Relaxed structures: Fm-3m CaSe(100) on Pnma BaCu2Se2(100)

5 cells of CaSe(100) on 2 of BaCu2Se2(100), with [011] along [010]; the film is strained by +2.7% and −0.3% in the plane and −0.2% along its normal. The learned potential PET-MAD placed the film on the substrate, for up to three pairs of terminations. DFT then relaxed up to 6 Å on each side of the interface, with the rest of the substrate held and the rest of the film rigid, and the same atoms of each slab alone.

The interface (20 Ba, 35 Ca, 40 Cu and 75 Se atoms), relaxed in r2SCAN+rVV10:
170
Lattice="4.1754 0 0 0 21.5032 0 0 0 56" pbc="T T F"
Se 3.13 4.969 6.574
Se 3.13 15.721 6.574
Ba 1.041 7.089 7.408
Ba 1.041 17.84 7.408
Ba 3.131 2.05 7.685
Ba 3.131 12.801 7.685
Se 1.044 10.358 8.139
Se 1.044 21.11 8.139
Cu 3.12 4.954 9.003
Cu 3.12 15.706 9.003
Cu 3.131 9.573 9.205
Cu 3.131 20.325 9.205
Se 1.044 3.571 9.707
Se 1.044 14.322 9.707
Se 3.131 7.217 10.027
Se 3.131 17.969 10.027
Cu 1.043 1.117 10.291
Cu 1.043 11.869 10.291
Cu 1.039 5.888 10.601
Cu 1.039 16.64 10.601
Se 3.13 0.394 11.305
Se 3.13 11.146 11.305
Ba 1.044 8.845 12.116
Ba 1.044 19.597 12.116
Ba 3.131 3.469 12.279
Ba 3.131 14.221 12.279
Se 1.044 5.796 13.061
Se 1.044 16.548 13.061
Cu 3.131 0.466 13.836
Cu 3.131 11.217 13.836
Cu 3.131 6.573 14.052
Cu 3.131 17.325 14.052
Se 1.044 1.822 14.369
Se 1.044 12.573 14.369
Se 3.131 8.93 14.781
Se 3.131 19.681 14.781
Cu 1.044 4.179 15.099
Cu 1.044 14.93 15.099
Cu 1.044 10.286 15.315
Cu 1.044 21.037 15.315
Se 3.131 4.955 16.089
Se 3.131 15.707 16.089
Ba 1.044 7.282 16.871
Ba 1.044 18.034 16.871
Ba 3.131 1.906 17.035
Ba 3.131 12.658 17.035
Se 1.044 10.331 17.817
Se 1.044 21.083 17.817
Cu 3.131 4.91 18.591
Cu 3.131 15.662 18.591
Cu 3.131 9.554 18.807
Cu 3.131 20.306 18.807
Se 1.044 3.554 19.125
Se 1.044 14.306 19.125
Se 3.131 7.198 19.537
Se 3.131 17.949 19.537
Cu 1.044 1.197 19.854
Cu 1.044 11.949 19.854
Cu 1.044 5.842 20.07
Cu 1.044 16.593 20.07
Se 3.131 0.42 20.844
Se 3.131 11.172 20.844
Ba 1.044 8.845 21.627
Ba 1.044 19.597 21.627
Ba 3.131 3.469 21.79
Ba 3.131 14.221 21.79
Se 1.044 5.796 22.572
Se 1.044 16.548 22.572
Cu 3.131 0.466 23.347
Cu 3.131 11.217 23.347
Cu 3.131 6.573 23.562
Cu 3.131 17.325 23.562
Se 1.044 1.822 23.88
Se 1.044 12.573 23.88
Se 3.131 8.93 24.292
Se 3.131 19.681 24.292
Cu 1.05 4.155 24.604
Cu 1.04 14.931 24.613
Cu 1.045 20.993 24.565
Cu 1.044 10.268 24.799
Se 3.138 4.907 25.523
Se 3.128 15.704 25.574
Ba 1.037 7.226 26.311
Ba 3.131 12.606 26.433
Ba 1.035 18.003 26.501
Ba 3.143 1.879 26.637
Se 1.046 10.332 27.354
Cu 3.137 9.51 28.033
Se 1.056 21.148 28.025
Cu 3.182 4.947 28.076
Cu 3.123 15.403 28.113
Se 1.046 14 28.443
Se 1.093 3.728 28.507
Cu 3.144 20.067 28.517
Se 3.085 7.293 28.842
Se 3.108 17.662 28.997
Cu 1.01 11.793 29.357
Cu 1.027 1.496 29.512
Cu 0.988 6.035 29.455
Cu 1.011 16.244 29.505
Se 0.963 10.833 31.495
Ca 3.037 4.288 31.578
Ca 3.053 8.54 31.584
Ca 3.054 13.172 31.561
Se 0.946 2.095 31.783
Se 0.964 6.394 31.843
Se 0.97 15.297 31.797
Se 0.964 19.491 31.839
Ca 3.058 17.429 31.862
Ca 3.047 21.468 31.861
Se 3.051 4.342 34.627
Se 3.055 8.698 34.581
Ca 0.967 10.855 34.589
Se 3.055 12.988 34.569
Se 3.051 0.095 34.733
Ca 0.963 2.215 34.715
Ca 0.966 6.495 34.688
Ca 0.968 15.169 34.688
Se 3.054 17.297 34.749
Ca 0.965 19.444 34.719
Ca 3.053 0.083 37.613
Se 0.965 2.233 37.613
Ca 3.053 4.383 37.613
Se 0.965 6.534 37.613
Ca 3.053 8.684 37.613
Se 0.965 10.835 37.613
Ca 3.053 12.985 37.613
Se 0.965 15.135 37.613
Ca 3.053 17.285 37.613
Se 0.965 19.436 37.613
Se 3.053 0.083 40.566
Ca 0.965 2.233 40.566
Se 3.053 4.383 40.566
Ca 0.965 6.534 40.566
Se 3.053 8.684 40.566
Ca 0.965 10.835 40.566
Se 3.053 12.985 40.566
Ca 0.965 15.135 40.566
Se 3.053 17.285 40.566
Ca 0.965 19.436 40.566
Ca 3.053 0.083 43.52
Se 0.965 2.233 43.52
Ca 3.053 4.383 43.52
Se 0.965 6.534 43.52
Ca 3.053 8.684 43.52
Se 0.965 10.835 43.52
Ca 3.053 12.985 43.52
Se 0.965 15.135 43.52
Ca 3.053 17.285 43.52
Se 0.965 19.436 43.52
Se 3.051 0.082 46.445
Se 3.051 4.383 46.445
Se 3.051 8.684 46.445
Se 3.051 12.984 46.445
Se 3.051 17.285 46.445
Ca 0.967 2.233 46.488
Ca 0.967 6.534 46.488
Ca 0.967 10.835 46.488
Ca 0.967 15.135 46.488
Ca 0.967 19.436 46.488
Ca 3.054 0.082 49.328
Ca 3.054 4.382 49.328
Ca 3.054 8.683 49.328
Ca 3.054 12.984 49.328
Ca 3.054 17.284 49.328
Se 0.966 2.232 49.439
Se 0.966 6.533 49.439
Se 0.966 10.834 49.439
Se 0.966 15.134 49.439
Se 0.966 19.435 49.439

The strained slab of Fm-3m CaSe(100) alone (35 Ca and 35 Se atoms), relaxed in r2SCAN+rVV10:
70
Lattice="4.1754 0 0 0 21.5032 0 0 0 32" pbc="T T F"
Se 0.967 2.233 7.127
Se 0.969 6.534 7.126
Se 0.969 10.837 7.127
Se 0.969 15.136 7.13
Se 0.973 19.437 7.129
Ca 3.054 0.083 7.24
Ca 3.057 4.382 7.239
Ca 3.058 8.685 7.241
Ca 3.059 12.985 7.24
Ca 3.061 17.286 7.241
Se 3.055 0.085 10.122
Ca 0.968 2.235 10.081
Se 3.055 4.385 10.121
Ca 0.969 6.536 10.079
Se 3.056 8.685 10.123
Ca 0.969 10.835 10.08
Se 3.055 12.986 10.121
Ca 0.968 15.136 10.081
Se 3.055 17.287 10.122
Ca 0.968 19.438 10.081
Ca 3.057 0.085 13.049
Se 0.97 2.236 13.049
Ca 3.057 4.386 13.049
Se 0.97 6.536 13.049
Ca 3.057 8.687 13.049
Se 0.97 10.837 13.049
Ca 3.057 12.987 13.049
Se 0.97 15.137 13.049
Ca 3.057 17.288 13.049
Se 0.97 19.438 13.049
Se 3.057 0.085 16.002
Ca 0.97 2.236 16.002
Se 3.057 4.386 16.002
Ca 0.97 6.536 16.002
Se 3.057 8.687 16.002
Ca 0.97 10.837 16.002
Se 3.057 12.987 16.002
Ca 0.97 15.137 16.002
Se 3.057 17.288 16.002
Ca 0.97 19.438 16.002
Ca 3.057 0.085 18.955
Se 0.97 2.236 18.955
Ca 3.057 4.386 18.955
Se 0.97 6.536 18.955
Ca 3.057 8.687 18.955
Se 0.97 10.837 18.955
Ca 3.057 12.987 18.955
Se 0.97 15.137 18.955
Ca 3.057 17.288 18.955
Se 0.97 19.438 18.955
Se 3.055 0.085 21.881
Ca 0.971 2.236 21.923
Se 3.055 4.385 21.881
Ca 0.971 6.536 21.923
Se 3.055 8.686 21.881
Ca 0.971 10.837 21.923
Se 3.055 12.987 21.881
Ca 0.971 15.138 21.923
Se 3.055 17.287 21.881
Ca 0.971 19.438 21.923
Ca 3.058 0.084 24.763
Ca 3.058 4.385 24.763
Ca 3.058 8.685 24.763
Ca 3.058 12.986 24.763
Ca 3.058 17.287 24.763
Se 0.97 2.235 24.874
Se 0.97 6.535 24.874
Se 0.97 10.836 24.874
Se 0.97 15.136 24.874
Se 0.97 19.437 24.874

The interface (20 Ba, 35 Ca, 40 Cu and 75 Se atoms), relaxed in r2SCAN+rVV10:
170
Lattice="4.1754 0 0 0 21.5032 0 0 0 56" pbc="T T F"
Ba 3.128 3.75 6.508
Ba 3.128 14.502 6.508
Se 1.042 5.989 6.803
Se 1.042 16.741 6.803
Cu 3.128 7.029 7.298
Cu 3.128 17.78 7.298
Cu 3.134 0.567 7.999
Cu 3.134 11.319 7.999
Se 1.043 1.842 8.053
Se 1.043 12.594 8.053
Se 3.13 9.015 8.558
Se 3.13 19.766 8.558
Cu 1.041 4.359 8.839
Cu 1.041 15.11 8.839
Cu 1.045 10.213 9.123
Cu 1.045 20.964 9.123
Se 3.13 4.92 9.91
Se 3.13 15.671 9.91
Ba 1.041 7.297 10.579
Ba 1.041 18.049 10.579
Ba 3.131 1.909 10.948
Ba 3.131 12.661 10.948
Se 1.044 10.331 11.613
Se 1.044 21.083 11.613
Cu 3.131 4.91 12.387
Cu 3.131 15.662 12.387
Cu 3.131 9.554 12.603
Cu 3.131 20.306 12.603
Se 1.044 3.554 12.92
Se 1.044 14.306 12.92
Se 3.131 7.198 13.332
Se 3.131 17.949 13.332
Cu 1.044 1.197 13.65
Cu 1.044 11.949 13.65
Cu 1.044 5.842 13.866
Cu 1.044 16.593 13.866
Se 3.131 0.42 14.64
Se 3.131 11.172 14.64
Ba 1.044 8.845 15.422
Ba 1.044 19.597 15.422
Ba 3.131 3.469 15.586
Ba 3.131 14.221 15.586
Se 1.044 5.796 16.368
Se 1.044 16.548 16.368
Cu 3.131 0.466 17.142
Cu 3.131 11.217 17.142
Cu 3.131 6.573 17.358
Cu 3.131 17.325 17.358
Se 1.044 1.822 17.676
Se 1.044 12.573 17.676
Se 3.131 8.93 18.088
Se 3.131 19.681 18.088
Cu 1.044 4.179 18.405
Cu 1.044 14.93 18.405
Cu 1.044 10.286 18.621
Cu 1.044 21.037 18.621
Se 3.131 4.955 19.396
Se 3.131 15.707 19.396
Ba 1.044 7.282 20.178
Ba 1.044 18.034 20.178
Ba 3.131 1.906 20.341
Ba 3.131 12.658 20.341
Se 1.044 10.331 21.123
Se 1.044 21.083 21.123
Cu 3.131 4.91 21.898
Cu 3.131 15.662 21.898
Cu 3.131 9.554 22.114
Cu 3.131 20.306 22.114
Se 1.044 3.554 22.431
Se 1.044 14.306 22.431
Se 3.131 7.198 22.843
Se 3.131 17.949 22.843
Cu 1.044 1.197 23.16
Cu 1.044 11.949 23.16
Cu 1.044 5.842 23.376
Cu 1.044 16.593 23.376
Se 3.131 0.405 24.055
Se 3.131 11.153 24.16
Ba 1.044 19.618 24.699
Ba 1.044 9.005 25.08
Ba 3.132 3.33 25.253
Se 1.044 5.795 25.776
Ba 3.131 13.832 25.835
Se 1.043 16.369 25.756
Cu 3.131 17.386 26.243
Cu 3.131 0.288 26.539
Cu 3.132 6.695 26.501
Se 1.044 1.435 27.096
Se 3.131 19.466 27.575
Cu 1.044 20.692 27.652
Se 1.044 11.911 27.982
Cu 3.131 10.777 28.082
Se 3.132 8.331 28.292
Ba 1.044 17.365 28.77
Ba 1.044 5.785 28.902
Se 3.132 3.532 29.023
Se 3.131 15.079 29.001
Cu 1.044 9.567 29.093
Cu 1.045 2.264 29.399
Cu 1.044 13.891 29.423
Se 1.045 1.086 31.633
Se 1.045 9.729 31.607
Ca 3.132 11.857 31.567
Ca 3.133 3.292 31.796
Se 1.046 18.259 31.797
Ca 3.133 20.471 31.769
Ca 3.133 7.672 31.903
Se 1.045 13.86 31.926
Ca 3.132 15.926 31.869
Se 1.045 5.564 31.985
Ca 1.046 1.124 34.686
Se 3.133 3.257 34.745
Ca 1.045 9.747 34.728
Se 3.133 11.82 34.688
Ca 1.046 18.288 34.734
Se 3.133 20.464 34.689
Ca 1.046 5.429 34.802
Se 3.133 7.617 34.772
Ca 1.045 13.944 34.783
Se 3.133 16.131 34.761
Se 1.046 1.105 37.682
Ca 3.133 3.256 37.682
Se 1.046 5.406 37.682
Ca 3.133 7.556 37.682
Se 1.046 9.707 37.682
Ca 3.133 11.857 37.682
Se 1.046 14.007 37.682
Ca 3.133 16.157 37.682
Se 1.046 18.308 37.682
Ca 3.133 20.458 37.682
Ca 1.046 1.105 40.635
Se 3.133 3.256 40.635
Ca 1.046 5.406 40.635
Se 3.133 7.556 40.635
Ca 1.046 9.707 40.635
Se 3.133 11.857 40.635
Ca 1.046 14.007 40.635
Se 3.133 16.157 40.635
Ca 1.046 18.308 40.635
Se 3.133 20.458 40.635
Se 1.046 1.105 43.588
Ca 3.133 3.256 43.588
Se 1.046 5.406 43.588
Ca 3.133 7.556 43.588
Se 1.046 9.707 43.588
Ca 3.133 11.857 43.588
Se 1.046 14.007 43.588
Ca 3.133 16.157 43.588
Se 1.046 18.308 43.588
Ca 3.133 20.458 43.588
Se 3.131 3.255 46.514
Se 3.131 7.556 46.514
Se 3.131 11.856 46.514
Se 3.131 16.157 46.514
Se 3.131 20.457 46.514
Ca 1.047 1.105 46.556
Ca 1.047 5.406 46.556
Ca 1.047 9.707 46.556
Ca 1.047 14.007 46.556
Ca 1.047 18.308 46.556
Ca 3.134 3.254 49.396
Ca 3.134 7.555 49.396
Ca 3.134 11.856 49.396
Ca 3.134 16.156 49.396
Ca 3.134 20.457 49.396
Se 1.046 1.104 49.507
Se 1.046 5.405 49.507
Se 1.046 9.706 49.507
Se 1.046 14.006 49.507
Se 1.046 18.307 49.507

The interface (20 Ba, 35 Ca, 40 Cu and 75 Se atoms), relaxed in r2SCAN+rVV10:
170
Lattice="4.1754 0 0 0 21.5032 0 0 0 57.6" pbc="T T F"
Cu 3.131 0.571 7.276
Cu 3.131 11.322 7.276
Se 1.043 1.733 7.37
Se 1.043 12.485 7.37
Cu 3.126 6.702 7.656
Cu 3.126 17.454 7.656
Se 3.131 8.948 7.838
Se 3.131 19.7 7.838
Cu 1.044 3.889 8.338
Cu 1.044 14.64 8.338
Cu 1.043 10.225 8.427
Cu 1.043 20.977 8.427
Se 3.131 4.876 9.008
Se 3.131 15.627 9.008
Ba 1.04 7.314 10.04
Ba 1.04 18.066 10.04
Ba 3.131 1.835 10.168
Ba 3.131 12.587 10.168
Se 1.044 10.33 10.948
Se 1.044 21.082 10.948
Cu 3.128 4.884 11.687
Cu 3.128 15.636 11.687
Cu 3.131 9.554 11.892
Cu 3.131 20.306 11.892
Se 1.044 3.554 12.21
Se 1.044 14.306 12.21
Se 3.131 7.198 12.622
Se 3.131 17.949 12.622
Cu 1.044 1.197 12.939
Cu 1.044 11.949 12.939
Cu 1.044 5.842 13.155
Cu 1.044 16.593 13.155
Se 3.131 0.42 13.93
Se 3.131 11.172 13.93
Ba 1.044 8.845 14.712
Ba 1.044 19.597 14.712
Ba 3.131 3.469 14.875
Ba 3.131 14.221 14.875
Se 1.044 5.796 15.657
Se 1.044 16.548 15.657
Cu 3.131 0.466 16.432
Cu 3.131 11.217 16.432
Cu 3.131 6.573 16.648
Cu 3.131 17.325 16.648
Se 1.044 1.822 16.965
Se 1.044 12.573 16.965
Se 3.131 8.93 17.377
Se 3.131 19.681 17.377
Cu 1.044 4.179 17.694
Cu 1.044 14.93 17.694
Cu 1.044 10.286 17.91
Cu 1.044 21.037 17.91
Se 3.131 4.955 18.685
Se 3.131 15.707 18.685
Ba 1.044 7.282 19.467
Ba 1.044 18.034 19.467
Ba 3.131 1.906 19.63
Ba 3.131 12.658 19.63
Se 1.044 10.331 20.412
Se 1.044 21.083 20.412
Cu 3.131 4.91 21.187
Cu 3.131 15.662 21.187
Cu 3.131 9.554 21.403
Cu 3.131 20.306 21.403
Se 1.044 3.554 21.72
Se 1.044 14.306 21.72
Se 3.131 7.198 22.132
Se 3.131 17.949 22.132
Cu 1.044 1.197 22.45
Cu 1.044 11.949 22.45
Cu 1.044 5.842 22.666
Cu 1.044 16.593 22.666
Se 3.131 0.42 23.44
Se 3.131 11.172 23.44
Ba 1.044 8.845 24.222
Ba 1.044 19.597 24.222
Ba 3.136 3.493 24.353
Ba 3.129 14.222 24.392
Se 1.047 5.799 25.178
Se 1.039 16.546 25.187
Cu 3.151 0.509 25.918
Cu 3.135 11.211 25.94
Cu 3.134 6.477 26.237
Cu 3.126 17.212 26.257
Se 1.058 1.905 26.422
Se 1.048 12.598 26.502
Se 3.146 8.894 26.837
Se 3.134 19.696 26.814
Cu 1.047 4.248 27.259
Cu 1.032 14.955 27.337
Cu 1.073 10.268 27.386
Cu 1.062 21.162 27.366
Se 3.129 5.003 28.341
Se 3.117 15.751 28.357
Ba 1.026 18.202 28.811
Ba 1.038 7.344 28.985
Ba 3.174 1.909 29.082
Ba 3.164 12.521 29.122
Se 1.082 10.341 29.817
Se 1.091 21.214 29.788
Se 3.241 7.038 32.283
Se 3.237 2.663 32.444
Ca 1.144 0.319 32.537
Ca 1.147 9.392 32.506
Ca 1.155 4.823 32.583
Se 3.239 15.583 32.606
Se 3.226 11.521 32.724
Se 3.236 19.666 32.688
Ca 1.144 13.52 32.875
Ca 1.153 17.666 32.892
Ca 3.239 7.024 35.431
Se 1.15 0.537 35.533
Ca 3.238 2.664 35.467
Se 1.151 4.856 35.485
Se 1.149 9.14 35.509
Ca 3.235 11.294 35.588
Ca 3.237 15.585 35.616
Ca 3.238 19.89 35.576
Se 1.148 13.465 35.675
Se 1.15 17.711 35.678
Ca 1.149 0.54 38.513
Se 3.236 2.69 38.513
Ca 1.149 4.841 38.513
Se 3.236 6.991 38.513
Ca 1.149 9.141 38.513
Se 3.236 11.291 38.513
Ca 1.149 13.442 38.513
Se 3.236 15.592 38.513
Ca 1.149 17.742 38.513
Se 3.236 19.893 38.513
Se 1.149 0.54 41.467
Ca 3.236 2.69 41.467
Se 1.149 4.841 41.467
Ca 3.236 6.991 41.467
Se 1.149 9.141 41.467
Ca 3.236 11.291 41.467
Se 1.149 13.442 41.467
Ca 3.236 15.592 41.467
Se 1.149 17.742 41.467
Ca 3.236 19.893 41.467
Ca 1.149 0.54 44.42
Se 3.236 2.69 44.42
Ca 1.149 4.841 44.42
Se 3.236 6.991 44.42
Ca 1.149 9.141 44.42
Se 3.236 11.291 44.42
Ca 1.149 13.442 44.42
Se 3.236 15.592 44.42
Ca 1.149 17.742 44.42
Se 3.236 19.893 44.42
Se 1.147 0.539 47.345
Se 1.147 4.84 47.345
Se 1.147 9.14 47.345
Se 1.147 13.441 47.345
Se 1.147 17.742 47.345
Ca 3.238 2.69 47.388
Ca 3.238 6.991 47.388
Ca 3.238 11.292 47.388
Ca 3.238 15.592 47.388
Ca 3.238 19.893 47.388
Ca 1.15 0.539 50.228
Ca 1.15 4.839 50.228
Ca 1.15 9.14 50.228
Ca 1.15 13.441 50.228
Ca 1.15 17.741 50.228
Se 3.237 2.689 50.339
Se 3.237 6.99 50.339
Se 3.237 11.29 50.339
Se 3.237 15.591 50.339
Se 3.237 19.892 50.339
